Relaxed surfaces of ZnAl2SiN4 (I-42m)

Miller indices refer to the conventional cell with roughly a = 4.4 Å, c = 8.6 Å. A slab's termination, or an adsorbate's site, needn't be the most stable one. Unless it was free, the lattice is the bulk crystal's, which may come from another functional.

A (110) slab (8 Al, 16 N, 4 Si and 4 Zn atoms), relaxed in r2SCAN+rVV10 with the first 16 atoms held:
32
Lattice="5.2624 0 0 -1.581 5.0193 0 0 0 25.0036" pbc="T T F"
Zn 0 0 10.082
N 1.882 0.761 10.082
Si 1.841 2.51 10.082
N 3.521 2.996 10.082
N 0.98 3.141 11.468
Al 2.631 0 11.638
Al -0.79 2.51 11.638
N 4.402 0.631 11.809
Si 0 0 13.195
N 1.68 0.486 13.195
Zn 1.841 2.51 13.195
N 3.722 3.271 13.195
N 4.402 0.631 14.58
Al 2.631 0 14.751
Al -0.79 2.51 14.751
N 0.98 3.141 14.921
N 1.658 0.541 6.996
N 3.664 3.275 6.996
Zn 1.971 2.414 7.081
Si -1.409 4.893 7.236
N 4.363 0.66 8.309
Al -0.784 2.518 8.486
Al 1.044 5.011 8.486
N 0.969 3.149 8.702
N 1.862 0.76 16.32
Si 1.837 2.513 16.339
N 3.516 3.015 16.32
Zn 5.255 0.006 16.391
Al -0.662 2.358 17.697
N 0.972 3.147 17.707
Al 1.234 4.942 17.697
N 4.367 0.657 18.111

A (102) slab (14 Al, 28 N, 7 Si and 7 Zn atoms), relaxed in r2SCAN+rVV10:
56
Lattice="4.4015 0 0 0 12.2277 0 0 0 23.2808" pbc="T T F"
N 0.834 4.652 6.91
N 1.204 1.617 6.968
Zn 0.2 0.019 7.143
N 1.172 10.583 7.146
Al 0.161 3.012 7.204
N 0.955 7.535 7.158
Si 0.174 6.078 7.344
Al 0.152 9.153 7.294
Al 2.183 1.455 8.504
Zn 2.173 4.496 8.518
N 3.358 6.139 8.538
N 3.153 9.186 8.484
Si 2.175 10.665 8.523
Al 2.193 7.598 8.581
N 3.177 12.081 8.634
N 3.382 2.92 8.66
N 0.972 1.5 10.023
N 1.219 10.682 10.032
Si 4.381 2.929 10.117
Zn 4.39 9.089 10.132
Al 4.386 12.122 10.095
N 0.957 4.39 10.19
Al 4.376 5.987 10.164
N 1.19 7.436 10.189
Zn 2.174 1.361 11.64
N 3.408 2.979 11.567
Al 2.177 4.395 11.642
N 3.145 6.027 11.569
Si 2.169 7.475 11.64
Al 2.177 10.554 11.638
N 3.145 8.922 11.712
N 3.408 11.971 11.713
Zn 4.39 5.86 13.149
N 1.19 7.514 13.091
Al 4.376 8.962 13.117
N 0.957 10.559 13.09
Al 4.386 2.827 13.186
N 1.219 4.267 13.249
Si 4.381 12.021 13.164
N 0.972 1.222 13.258
N 3.177 2.868 14.647
N 3.382 12.03 14.621
Al 2.193 7.351 14.7
N 3.358 8.81 14.743
Al 2.183 1.267 14.777
Si 2.175 4.285 14.758
N 3.153 5.763 14.797
Zn 2.173 10.454 14.763
Si 0.174 8.871 15.937
Al 0.152 5.796 15.986
Zn 0.2 2.702 16.137
N 1.172 4.366 16.134
N 0.955 7.414 16.123
Al 0.161 11.938 16.076
N 1.204 1.105 16.312
N 0.834 10.297 16.371

A (101) slab (12 Al, 24 N, 6 Si and 6 Zn atoms), relaxed in r2SCAN+rVV10 with the first 18 atoms held:
48
Lattice="5.2624 0 0 -1.581 7.9962 0 0 0 25.6617" pbc="T T F"
Zn 3.422 0.847 10.877
Zn 0 4.846 10.877
N 1.54 0.37 11.47
N 3.381 4.368 11.47
Al 0.79 2.059 11.854
Al 2.631 6.057 11.854
N 4.282 1.795 12.452
N 0.86 5.794 12.452
Si 3.422 3.27 12.831
Si 0 7.268 12.831
N 1.742 2.965 13.209
N 3.583 6.963 13.209
Al 4.212 0.484 13.808
Al 0.79 4.482 13.808
N 4.282 3.953 14.192
N 0.86 7.951 14.192
Zn 1.581 1.695 14.784
Zn 3.422 5.693 14.784
Zn 5.071 0.228 7.247
N 0.023 3.45 7.526
N 1.792 7.577 7.51
Al -0.747 4.93 8.099
Al 2.654 1.106 8.185
N 2.762 4.989 8.536
N 0.893 0.958 8.583
Si 1.878 6.4 8.838
Si 0.027 2.51 8.88
N 0.177 6.132 9.223
N 3.596 2.141 9.334
Al 2.609 3.683 9.853
Al -0.799 7.579 9.934
N 0.872 3.107 10.305
N 2.683 7.114 10.275
N 4.967 1.202 15.37
N 1.549 5.226 15.378
Al 0.777 6.897 15.741
Al 4.243 2.882 15.787
N 2.456 2.684 16.391
N -0.985 6.638 16.376
Si 5.064 0.191 16.824
Si 1.534 4.132 16.791
N -0.103 3.818 17.094
N 1.737 7.9 17.115
Al 4.061 5.158 17.463
Al 2.163 1.295 17.565
N 2.407 4.833 18.138
N 0.601 0.772 18.157
Zn 1.786 6.54 18.396

A (101) slab (12 Al, 24 N, 6 Si and 6 Zn atoms), relaxed in r2SCAN+rVV10:
48
Lattice="4.4015 0 0 0 9.5602 0 0 0 25.6617" pbc="T T F"
Zn 4.376 9.528 7.281
N 3.511 3.215 7.494
N 1.164 8.124 7.522
Al 0.165 6.694 8.116
Al 2.344 2.119 8.165
N 0.965 5.175 8.547
N 3.09 0.44 8.569
Si 4.387 3.785 8.802
Si 2.138 8.558 8.895
N 3.145 7.164 9.228
N 0.977 2.377 9.347
Al 2.205 5.596 9.833
Al 0 0.913 9.961
N 3.425 4.249 10.267
N 1.195 9.048 10.293
Zn 2.205 2.795 10.926
Zn 4.382 7.517 10.875
N 1.223 6.023 11.433
N 3.406 1.248 11.504
Al 4.399 4.629 11.819
Al 2.186 9.421 11.865
N 3.17 7.917 12.434
N 0.973 3.143 12.477
Si 2.192 6.508 12.797
Si 4.392 1.754 12.865
N 0.969 0.344 13.228
N 3.173 5.118 13.185
Al 2.198 3.632 13.843
Al 4.386 8.4 13.796
N 3.424 2.238 14.228
N 1.206 7.013 14.158
Zn 0.004 5.466 14.736
Zn 2.181 0.744 14.787
N 1.224 4.012 15.395
N 3.396 8.773 15.369
Al 2.201 7.348 15.701
Al 0.005 2.665 15.829
N 3.178 5.884 16.315
N 0.944 1.097 16.434
Si 4.339 9.264 16.766
Si 2.186 4.476 16.86
N 3.166 3.086 17.115
N 0.889 7.821 17.092
Al 2.366 1.567 17.546
Al 0.143 6.142 17.496
N 3.364 0.137 18.139
N 1.31 5.046 18.167
Zn 2.176 8.293 18.38

A (110) slab (12 Al, 24 N, 6 Si and 6 Zn atoms), relaxed in r2SCAN+rVV10 with the first 16 atoms held:
48
Lattice="5.2624 0 0 -1.581 5.0193 0 0 0 31.2282" pbc="T T F"
Si 0 0 13.195
N 1.68 0.486 13.195
Zn 1.841 2.51 13.195
N 3.722 3.271 13.195
N 4.402 0.631 14.58
Al 2.631 0 14.751
Al -0.79 2.51 14.751
N 0.98 3.141 14.921
Zn 0 0 16.307
N 1.882 0.761 16.307
Si 1.841 2.51 16.307
N 3.521 2.996 16.307
N 0.98 3.141 17.693
Al 2.631 0 17.863
Al -0.79 2.51 17.863
N 4.402 0.631 18.034
N 1.661 0.538 6.997
N 3.667 3.273 6.997
Zn 1.973 2.413 7.083
Si -1.405 4.89 7.24
N 4.369 0.655 8.316
Al -0.782 2.513 8.485
Al 1.049 5.01 8.485
N 0.969 3.149 8.705
N 1.884 0.761 10.078
Si 1.838 2.512 10.085
N 3.522 2.994 10.078
Zn -1.57 5.011 10.105
N 0.98 3.141 11.473
Al 2.629 0.001 11.635
Al 4.471 2.512 11.635
N 4.401 0.632 11.806
Si 5.259 0.003 19.426
N 1.678 0.485 19.418
Zn 1.843 2.508 19.42
N 3.723 3.273 19.418
N 4.401 0.632 20.812
Al -0.784 2.512 20.964
Al 1.05 5.012 20.964
N 0.995 3.13 21.151
N 1.869 0.751 22.54
N 3.527 3.011 22.54
Zn 5.261 0.001 22.618
Si 1.85 2.503 22.566
Al -0.651 2.352 23.918
N 0.984 3.138 23.933
Al 1.242 4.934 23.918
N 4.372 0.653 24.333

A (102) slab (22 Al, 44 N, 11 Si and 11 Zn atoms), relaxed in r2SCAN+rVV10 with the first 36 atoms held:
88
Lattice="4.4015 0 0 0 12.2277 0 0 0 29.3905" pbc="T T F"
Zn 2.201 1.361 11.64
Al 2.201 4.418 11.64
Si 2.201 7.475 11.64
Al 2.201 10.532 11.64
N 3.181 8.921 11.728
N 3.422 11.969 11.72
N 1.221 7.51 13.089
N 0.98 10.558 13.08
Al 0 2.833 13.168
N 1.221 4.271 13.247
Zn 0 5.89 13.168
Al 0 8.947 13.168
Si 0 12.004 13.168
N 0.98 1.222 13.256
N 3.181 2.86 14.607
N 3.422 12.039 14.616
Al 2.201 1.249 14.695
Si 2.201 4.306 14.695
Al 2.201 7.363 14.695
Zn 2.201 10.42 14.695
N 3.181 5.752 14.783
N 3.422 8.8 14.775
N 1.221 4.341 16.143
N 0.98 7.389 16.135
Zn 0 2.722 16.223
Al 0 5.778 16.223
Si 0 8.835 16.223
Al 0 11.892 16.223
N 1.221 1.102 16.302
N 0.98 10.281 16.311
N 3.422 8.871 17.671
N 3.181 11.919 17.662
Si 2.201 1.137 17.75
Al 2.201 4.194 17.75
Zn 2.201 7.251 17.75
Al 2.201 10.308 17.75
N 0.859 4.653 6.911
N 1.226 1.616 6.974
Zn 0.223 0.018 7.149
N 1.198 10.584 7.149
Al 0.184 3.012 7.206
N 0.981 7.537 7.157
Si 0.2 6.08 7.342
Al 0.177 9.155 7.299
Al 2.205 1.455 8.509
Zn 2.198 4.498 8.518
N 3.383 6.14 8.536
N 3.179 9.187 8.489
Si 2.199 10.664 8.528
Al 2.219 7.601 8.581
N 3.2 12.083 8.64
N 3.405 2.921 8.661
N 0.992 1.501 10.032
N 1.243 10.68 10.034
Si 0.002 2.933 10.116
Zn 0.013 9.087 10.146
Al 0.006 12.118 10.103
N 0.98 4.393 10.193
Al 0.002 5.993 10.162
N 1.219 7.438 10.188
N 3.423 2.987 11.564
N 3.174 6.03 11.563
N 3.174 2.582 17.827
N 3.423 5.625 17.827
N 1.219 1.174 19.202
Al 0.002 2.619 19.228
N 0.98 4.219 19.198
Zn 0.013 11.752 19.245
Si 0.002 5.679 19.274
Al 0.006 8.721 19.288
N 0.992 7.111 19.358
N 1.243 10.159 19.356
N 3.405 5.691 20.73
Al 2.219 1.011 20.81
N 3.2 8.757 20.75
N 3.383 2.472 20.855
Zn 2.198 4.114 20.873
Al 2.205 7.157 20.882
Si 2.199 10.175 20.863
N 3.179 11.652 20.902
Si 0.2 2.531 22.048
Al 0.177 11.685 22.091
N 0.981 1.075 22.234
Al 0.184 5.6 22.185
Zn 0.223 8.594 22.241
N 1.198 10.256 22.241
N 1.226 6.996 22.417
N 0.859 3.959 22.48
